Relaxed structures from a DFT study of the Al vacancy on Al/Sc-terminated L12 Al3Sc(211)

They can include metastable forms and reference structures, such as a clean host or a free molecule. Learned potentials proposed many of the starting structures, and made any amorphous part.

A slab (Al71Sc24), relaxed in r2SCAN with the first 40 atoms held:
95
Lattice="11.5588 -7.0783 0 11.5588 7.0783 0 0 0 24" pbc="T T F"
Al 4.335 -2.36 6.5
Al 7.224 -2.36 6.5
Al 10.114 -2.36 6.5
Al 13.004 -2.36 6.5
Al 15.893 -2.359 6.5
Al 18.783 -2.359 6.5
Al 10.114 4.719 6.5
Al 13.004 4.719 6.5
Sc 8.669 -4.719 7.334
Al 11.559 -4.719 7.334
Sc 14.448 -4.719 7.334
Al 5.779 2.359 7.334
Sc 8.669 2.359 7.334
Al 11.559 2.359 7.334
Sc 14.448 2.359 7.334
Al 17.338 2.359 7.334
Al 1.445 0 8.168
Al 4.335 0 8.168
Al 7.224 0 8.168
Al 10.114 0 8.168
Al 13.004 0 8.168
Al 15.893 0 8.168
Al 18.783 0 8.168
Al 21.673 0 8.168
Sc 5.779 -2.36 9.002
Al 8.669 -2.36 9.002
Sc 11.559 -2.359 9.002
Al 14.448 -2.359 9.002
Sc 17.338 -2.359 9.002
Al 8.669 4.719 9.002
Sc 11.559 4.719 9.002
Al 14.448 4.719 9.002
Al 10.114 -4.719 9.837
Al 13.004 -4.719 9.837
Al 4.335 2.359 9.837
Al 7.224 2.359 9.837
Al 10.114 2.359 9.837
Al 13.004 2.359 9.837
Al 15.893 2.359 9.837
Al 18.783 2.359 9.837
Sc 2.89 0.006 10.748
Al 5.78 -0.004 10.662
Sc 8.675 0.004 10.73
Al 11.562 0.001 10.652
Sc 14.449 0.003 10.73
Al 17.335 0.001 10.652
Sc 20.222 0.004 10.73
Al 11.559 7.075 10.662
Al 4.347 -2.359 11.539
Al 7.215 -2.358 11.543
Al 10.123 4.721 11.543
Al 12.991 4.719 11.539
Al 10.126 -2.36 11.551
Al 12.995 -2.362 11.552
Al 15.901 -2.362 11.552
Al 18.771 -2.36 11.551
Sc 11.559 -4.745 12.321
Sc 5.779 2.333 12.321
Sc 11.567 2.34 12.329
Sc 17.33 2.34 12.329
Al 8.659 -4.72 12.413
Al 14.449 -4.719 12.413
Al 14.449 2.335 12.418
Al 8.68 2.359 12.413
Al 7.256 0.031 13.222
Al 10.103 0.019 13.236
Al 13.029 0.009 13.239
Al 15.867 0.009 13.239
Al 18.794 0.019 13.236
Al 21.641 0.031 13.222
Al 1.46 0.017 13.27
Al 4.32 0.017 13.271
Sc 14.448 4.743 14.043
Al 5.763 -2.405 14.124
Al 11.553 -2.44 14.119
Al 17.343 -2.44 14.119
Sc 8.657 -2.313 14.084
Sc 14.448 -2.347 14.11
Al 11.575 4.673 14.123
Sc 8.681 4.765 14.084
Al 10.09 -4.703 14.945
Al 7.248 2.376 14.945
Al 12.997 -4.747 14.959
Al 4.342 2.333 14.959
Al 10.124 2.376 14.963
Al 13.015 2.377 14.972
Al 15.882 2.377 14.972
Al 18.773 2.375 14.963
Sc 11.57 -0.051 15.68
Sc 17.326 -0.052 15.68
Sc 5.85 -0.031 15.664
Sc 23.047 -0.031 15.664
Al 8.693 0.192 15.674
Al 14.449 0.181 15.676
Al 20.204 0.192 15.674

A slab (Al71Sc24), relaxed in r2SCAN with the first 40 atoms held:
95
Lattice="11.5588 -7.0783 0 11.5588 7.0783 0 0 0 24" pbc="T T F"
Al 4.335 -2.36 6.5
Al 7.224 -2.36 6.5
Al 10.114 -2.36 6.5
Al 13.004 -2.36 6.5
Al 15.893 -2.359 6.5
Al 18.783 -2.359 6.5
Al 10.114 4.719 6.5
Al 13.004 4.719 6.5
Sc 8.669 -4.719 7.334
Al 11.559 -4.719 7.334
Sc 14.448 -4.719 7.334
Al 5.779 2.359 7.334
Sc 8.669 2.359 7.334
Al 11.559 2.359 7.334
Sc 14.448 2.359 7.334
Al 17.338 2.359 7.334
Al 1.445 0 8.168
Al 4.335 0 8.168
Al 7.224 0 8.168
Al 10.114 0 8.168
Al 13.004 0 8.168
Al 15.893 0 8.168
Al 18.783 0 8.168
Al 21.673 0 8.168
Sc 5.779 -2.36 9.002
Al 8.669 -2.36 9.002
Sc 11.559 -2.359 9.002
Al 14.448 -2.359 9.002
Sc 17.338 -2.359 9.002
Al 8.669 4.719 9.002
Sc 11.559 4.719 9.002
Al 14.448 4.719 9.002
Al 10.114 -4.719 9.837
Al 13.004 -4.719 9.837
Al 4.335 2.359 9.837
Al 7.224 2.359 9.837
Al 10.114 2.359 9.837
Al 13.004 2.359 9.837
Al 15.893 2.359 9.837
Al 18.783 2.359 9.837
Al 5.78 0.01 10.648
Al 23.11 0.002 10.633
Sc 2.885 0.009 10.727
Sc 8.67 0.005 10.73
Al 11.563 -0.006 10.659
Sc 14.454 -0.004 10.741
Al 17.341 -0.007 10.657
Sc 20.228 0.003 10.728
Al 7.205 -2.355 11.547
Al 10.113 -2.357 11.543
Al 18.779 -2.366 11.54
Al 10.127 4.715 11.54
Al 4.34 -2.363 11.55
Al 12.997 -2.369 11.551
Al 15.891 -2.388 11.575
Al 12.997 4.714 11.551
Sc 11.534 -4.744 12.295
Sc 11.564 2.333 12.328
Sc 17.339 2.33 12.326
Al 8.662 -4.723 12.411
Sc 5.77 2.336 12.375
Al 8.68 2.355 12.402
Al 14.451 2.353 12.428
Al 14.42 -4.755 12.467
Al 1.419 0.003 13.208
Al 4.348 -0.014 13.203
Al 7.237 0.027 13.231
Al 10.094 0.026 13.238
Al 13.026 0.008 13.245
Al 18.804 0.014 13.233
Al 21.647 0.025 13.232
Al 15.856 0.021 13.25
Al 17.389 -2.363 14.032
Al 5.771 -2.437 14.129
Al 11.546 -2.414 14.076
Sc 14.453 -2.355 14.13
Sc 8.652 -2.307 14.085
Al 11.57 4.65 14.128
Sc 8.701 4.762 14.067
Sc 14.447 4.778 14.107
Al 10.082 -4.714 14.947
Al 12.838 -4.673 14.932
Al 7.323 2.353 14.89
Al 10.12 2.357 14.958
Al 13.015 2.362 14.975
Al 15.888 2.367 14.977
Al 18.78 2.363 14.966
Al 2.896 0.367 15.515
Sc 11.57 -0.069 15.685
Sc 5.799 -0.034 15.66
Sc 17.343 -0.048 15.681
Al 8.686 0.168 15.695
Al 14.455 0.165 15.689
Al 20.226 0.168 15.675
Sc 11.551 7.03 15.68

A slab (Al71Sc24), relaxed in r2SCAN with the first 40 atoms held:
95
Lattice="11.5588 -7.0783 0 11.5588 7.0783 0 0 0 24" pbc="T T F"
Al 4.335 -2.36 6.5
Al 7.224 -2.36 6.5
Al 10.114 -2.36 6.5
Al 13.004 -2.36 6.5
Al 15.893 -2.359 6.5
Al 18.783 -2.359 6.5
Al 10.114 4.719 6.5
Al 13.004 4.719 6.5
Sc 8.669 -4.719 7.334
Al 11.559 -4.719 7.334
Sc 14.448 -4.719 7.334
Al 5.779 2.359 7.334
Sc 8.669 2.359 7.334
Al 11.559 2.359 7.334
Sc 14.448 2.359 7.334
Al 17.338 2.359 7.334
Al 1.445 0 8.168
Al 4.335 0 8.168
Al 7.224 0 8.168
Al 10.114 0 8.168
Al 13.004 0 8.168
Al 15.893 0 8.168
Al 18.783 0 8.168
Al 21.673 0 8.168
Sc 5.779 -2.36 9.002
Al 8.669 -2.36 9.002
Sc 11.559 -2.359 9.002
Al 14.448 -2.359 9.002
Sc 17.338 -2.359 9.002
Al 8.669 4.719 9.002
Sc 11.559 4.719 9.002
Al 14.448 4.719 9.002
Al 10.114 -4.719 9.837
Al 13.004 -4.719 9.837
Al 4.335 2.359 9.837
Al 7.224 2.359 9.837
Al 10.114 2.359 9.837
Al 13.004 2.359 9.837
Al 15.893 2.359 9.837
Al 18.783 2.359 9.837
Al 11.559 0.007 10.629
Al 0 0.001 10.666
Sc 2.886 0.005 10.737
Al 5.771 -0.005 10.662
Sc 8.664 0.004 10.714
Sc 14.454 0.004 10.714
Al 17.346 -0.006 10.662
Sc 20.231 0.005 10.737
Al 7.221 -2.365 11.547
Al 10.128 -2.354 11.545
Al 12.989 -2.354 11.545
Al 15.897 -2.366 11.547
Al 10.12 4.711 11.544
Al 12.998 4.71 11.544
Al 4.349 -2.37 11.554
Al 18.769 -2.37 11.554
Sc 5.762 2.327 12.338
Sc 11.559 2.333 12.307
Sc 17.355 2.327 12.338
Al 8.692 -4.72 12.434
Sc 11.559 -4.725 12.372
Al 14.425 -4.72 12.434
Al 8.663 2.33 12.417
Al 14.455 2.33 12.417
Al 1.465 -0.002 13.245
Al 4.306 0.001 13.246
Al 7.237 0 13.225
Al 10.092 0.01 13.186
Al 13.026 0.01 13.186
Al 15.881 0 13.225
Al 18.812 0.001 13.246
Al 21.652 -0.002 13.246
Al 5.78 -2.443 14.116
Al 17.337 -2.443 14.116
Sc 8.684 -2.331 14.094
Sc 14.434 -2.331 14.094
Al 11.559 4.612 14.12
Sc 8.67 4.726 14.09
Sc 14.448 4.726 14.09
Al 10.116 2.322 14.937
Al 13.002 2.321 14.937
Al 10.086 -4.796 14.961
Al 13.032 -4.796 14.961
Al 4.332 2.338 14.978
Al 7.237 2.335 14.964
Al 15.881 2.335 14.964
Al 18.785 2.338 14.978
Sc 11.559 -0.188 15.57
Sc 5.794 -0.084 15.686
Sc 17.323 -0.084 15.686
Al 2.902 0.136 15.7
Al 8.714 0.138 15.659
Al 14.404 0.138 15.659
Al 20.216 0.136 15.7
Sc 11.559 6.963 15.702

A slab (Al71Sc24), relaxed in r2SCAN with the first 40 atoms held:
95
Lattice="11.5588 -7.0783 0 11.5588 7.0783 0 0 0 24" pbc="T T F"
Al 4.335 -2.36 6.5
Al 7.224 -2.36 6.5
Al 10.114 -2.36 6.5
Al 13.004 -2.36 6.5
Al 15.893 -2.359 6.5
Al 18.783 -2.359 6.5
Al 10.114 4.719 6.5
Al 13.004 4.719 6.5
Sc 8.669 -4.719 7.334
Al 11.559 -4.719 7.334
Sc 14.448 -4.719 7.334
Al 5.779 2.359 7.334
Sc 8.669 2.359 7.334
Al 11.559 2.359 7.334
Sc 14.448 2.359 7.334
Al 17.338 2.359 7.334
Al 1.445 0 8.168
Al 4.335 0 8.168
Al 7.224 0 8.168
Al 10.114 0 8.168
Al 13.004 0 8.168
Al 15.893 0 8.168
Al 18.783 0 8.168
Al 21.673 0 8.168
Sc 5.779 -2.36 9.002
Al 8.669 -2.36 9.002
Sc 11.559 -2.359 9.002
Al 14.448 -2.359 9.002
Sc 17.338 -2.359 9.002
Al 8.669 4.719 9.002
Sc 11.559 4.719 9.002
Al 14.448 4.719 9.002
Al 10.114 -4.719 9.837
Al 13.004 -4.719 9.837
Al 4.335 2.359 9.837
Al 7.224 2.359 9.837
Al 10.114 2.359 9.837
Al 13.004 2.359 9.837
Al 15.893 2.359 9.837
Al 18.783 2.359 9.837
Al 11.561 -0.004 10.64
Sc 2.872 0.007 10.722
Al 5.77 -0.012 10.679
Sc 8.67 0.009 10.723
Sc 14.461 0.006 10.718
Al 17.35 0.01 10.673
Sc 20.235 0.008 10.744
Al 11.554 7.074 10.663
Al 4.304 -2.379 11.505
Al 7.251 -2.372 11.491
Al 15.901 -2.357 11.542
Al 12.986 -2.35 11.538
Al 10.124 -2.362 11.553
Al 18.772 -2.359 11.557
Al 10.12 4.709 11.551
Al 12.998 4.7 11.561
Sc 11.543 2.316 12.304
Sc 5.757 2.356 12.325
Al 8.712 -4.723 12.436
Sc 11.569 -4.734 12.363
Al 14.419 -4.719 12.409
Al 8.664 2.34 12.411
Al 14.447 2.34 12.414
Sc 17.363 2.358 12.422
Al 1.464 -0.024 13.241
Al 4.277 0.046 13.217
Al 10.094 -0.034 13.215
Al 13.04 0.009 13.183
Al 15.888 -0.013 13.237
Al 7.242 0.051 13.239
Al 18.82 -0.016 13.266
Al 21.658 -0.015 13.257
Al 5.783 -2.201 13.765
Sc 14.429 -2.362 14.069
Al 17.338 -2.434 14.136
Sc 8.612 -2.338 14.092
Al 11.575 4.582 14.108
Sc 8.677 4.684 14.111
Sc 14.501 4.712 14.147
Al 12.947 2.267 14.934
Al 10.139 -4.791 14.964
Al 13.035 -4.812 14.953
Al 10.111 2.245 14.957
Al 15.703 2.236 14.966
Al 4.329 2.332 14.977
Al 7.213 2.304 14.969
Al 18.96 2.27 14.987
Sc 11.578 -0.242 15.54
Sc 5.728 -0.136 15.669
Al 14.379 0.04 15.669
Sc 17.34 -0.041 15.711
Al 2.891 0.143 15.708
Al 20.266 0.075 15.715
Sc 11.583 6.924 15.703
Al 5.735 -3.139 16.17

A slab (Al71Sc24), relaxed in r2SCAN with the first 40 atoms held:
95
Lattice="11.5588 -7.0783 0 11.5588 7.0783 0 0 0 24" pbc="T T F"
Al 4.335 -2.36 6.5
Al 7.224 -2.36 6.5
Al 10.114 -2.36 6.5
Al 13.004 -2.36 6.5
Al 15.893 -2.359 6.5
Al 18.783 -2.359 6.5
Al 10.114 4.719 6.5
Al 13.004 4.719 6.5
Sc 8.669 -4.719 7.334
Al 11.559 -4.719 7.334
Sc 14.448 -4.719 7.334
Al 5.779 2.359 7.334
Sc 8.669 2.359 7.334
Al 11.559 2.359 7.334
Sc 14.448 2.359 7.334
Al 17.338 2.359 7.334
Al 1.445 0 8.168
Al 4.335 0 8.168
Al 7.224 0 8.168
Al 10.114 0 8.168
Al 13.004 0 8.168
Al 15.893 0 8.168
Al 18.783 0 8.168
Al 21.673 0 8.168
Sc 5.779 -2.36 9.002
Al 8.669 -2.36 9.002
Sc 11.559 -2.359 9.002
Al 14.448 -2.359 9.002
Sc 17.338 -2.359 9.002
Al 8.669 4.719 9.002
Sc 11.559 4.719 9.002
Al 14.448 4.719 9.002
Al 10.114 -4.719 9.837
Al 13.004 -4.719 9.837
Al 4.335 2.359 9.837
Al 7.224 2.359 9.837
Al 10.114 2.359 9.837
Al 13.004 2.359 9.837
Al 15.893 2.359 9.837
Al 18.783 2.359 9.837
Al 5.777 0.001 10.645
Sc 2.887 0.01 10.738
Sc 8.675 0.003 10.706
Al 11.564 -0.003 10.658
Sc 14.452 0.007 10.744
Al 17.34 -0.002 10.655
Sc 20.222 0.001 10.727
Al 11.555 7.072 10.67
Al 10.122 -2.36 11.548
Al 18.768 -2.368 11.547
Al 7.211 -2.349 11.531
Al 10.121 4.715 11.54
Al 13.002 4.722 11.54
Al 4.347 -2.351 11.553
Al 12.987 -2.366 11.564
Al 15.895 -2.371 11.555
Sc 11.541 -4.745 12.332
Sc 5.772 2.329 12.314
Sc 11.569 2.342 12.329
Sc 17.354 2.348 12.34
Al 8.652 -4.719 12.408
Al 14.443 -4.736 12.432
Al 8.676 2.339 12.4
Al 14.476 2.376 12.397
Al 4.316 -0.021 13.236
Al 7.258 0.021 13.177
Al 10.099 -0.002 13.212
Al 12.998 -0.006 13.228
Al 15.907 -0.016 13.223
Al 18.801 -0.01 13.229
Al 21.636 0.014 13.225
Al 1.45 0.002 13.262
Al 17.343 -2.463 14.126
Al 11.544 -2.439 14.136
Sc 14.448 -2.352 14.129
Sc 8.636 -2.335 14.074
Sc 8.665 4.728 14.074
Al 11.543 4.694 14.069
Sc 14.439 4.725 14.122
Al 7.22 2.318 14.931
Al 10.068 2.345 14.943
Al 18.839 2.28 14.922
Al 12.888 2.376 14.872
Al 15.998 2.354 14.854
Al 12.999 -4.762 14.961
Al 10.095 -4.733 14.954
Al 4.337 2.281 14.966
Sc 5.838 -0.171 15.562
Al 8.637 0.123 15.642
Al 14.451 0.185 15.643
Sc 17.337 -0.082 15.701
Sc 11.547 -0.04 15.689
Al 20.223 0.131 15.687
Sc 11.511 7.016 15.673
Al 14.473 2.591 16.947

A slab (Al71Sc24), relaxed in r2SCAN with the first 40 atoms held:
95
Lattice="11.5588 -7.0783 0 11.5588 7.0783 0 0 0 24" pbc="T T F"
Al 4.335 -2.36 6.5
Al 7.224 -2.36 6.5
Al 10.114 -2.36 6.5
Al 13.004 -2.36 6.5
Al 15.893 -2.359 6.5
Al 18.783 -2.359 6.5
Al 10.114 4.719 6.5
Al 13.004 4.719 6.5
Sc 8.669 -4.719 7.334
Al 11.559 -4.719 7.334
Sc 14.448 -4.719 7.334
Al 5.779 2.359 7.334
Sc 8.669 2.359 7.334
Al 11.559 2.359 7.334
Sc 14.448 2.359 7.334
Al 17.338 2.359 7.334
Al 1.445 0 8.168
Al 4.335 0 8.168
Al 7.224 0 8.168
Al 10.114 0 8.168
Al 13.004 0 8.168
Al 15.893 0 8.168
Al 18.783 0 8.168
Al 21.673 0 8.168
Sc 5.779 -2.36 9.002
Al 8.669 -2.36 9.002
Sc 11.559 -2.359 9.002
Al 14.448 -2.359 9.002
Sc 17.338 -2.359 9.002
Al 8.669 4.719 9.002
Sc 11.559 4.719 9.002
Al 14.448 4.719 9.002
Al 10.114 -4.719 9.837
Al 13.004 -4.719 9.837
Al 4.335 2.359 9.837
Al 7.224 2.359 9.837
Al 10.114 2.359 9.837
Al 13.004 2.359 9.837
Al 15.893 2.359 9.837
Al 18.783 2.359 9.837
Al 5.781 0.01 10.649
Al 23.11 0.002 10.633
Sc 2.885 0.01 10.728
Sc 8.67 0.006 10.73
Al 11.563 -0.006 10.659
Sc 14.454 -0.004 10.741
Al 17.341 -0.007 10.656
Sc 20.228 0.003 10.728
Al 7.207 -2.356 11.546
Al 10.113 -2.357 11.543
Al 18.779 -2.366 11.539
Al 10.127 4.715 11.54
Al 4.341 -2.362 11.55
Al 12.998 -2.369 11.551
Al 15.891 -2.388 11.576
Al 12.997 4.714 11.552
Sc 11.534 -4.744 12.296
Sc 11.565 2.333 12.328
Sc 17.338 2.329 12.326
Al 8.662 -4.723 12.411
Sc 5.77 2.337 12.375
Al 8.681 2.354 12.403
Al 14.452 2.353 12.428
Al 14.42 -4.755 12.47
Al 1.418 0.002 13.207
Al 4.348 -0.013 13.203
Al 7.237 0.027 13.231
Al 10.094 0.026 13.238
Al 13.027 0.008 13.245
Al 18.804 0.013 13.232
Al 21.647 0.025 13.232
Al 15.857 0.02 13.25
Al 17.389 -2.361 14.031
Al 5.771 -2.435 14.126
Al 11.547 -2.412 14.076
Sc 14.453 -2.354 14.131
Sc 8.652 -2.307 14.084
Al 11.57 4.651 14.127
Sc 8.701 4.762 14.067
Sc 14.448 4.779 14.107
Al 10.082 -4.713 14.947
Al 12.837 -4.673 14.934
Al 7.323 2.352 14.888
Al 10.121 2.357 14.958
Al 13.014 2.364 14.974
Al 15.889 2.368 14.979
Al 18.779 2.364 14.967
Al 2.896 0.366 15.514
Sc 11.571 -0.068 15.685
Sc 5.798 -0.037 15.661
Sc 17.343 -0.049 15.681
Al 8.687 0.169 15.696
Al 14.455 0.168 15.685
Al 20.227 0.169 15.676
Sc 11.552 7.03 15.68
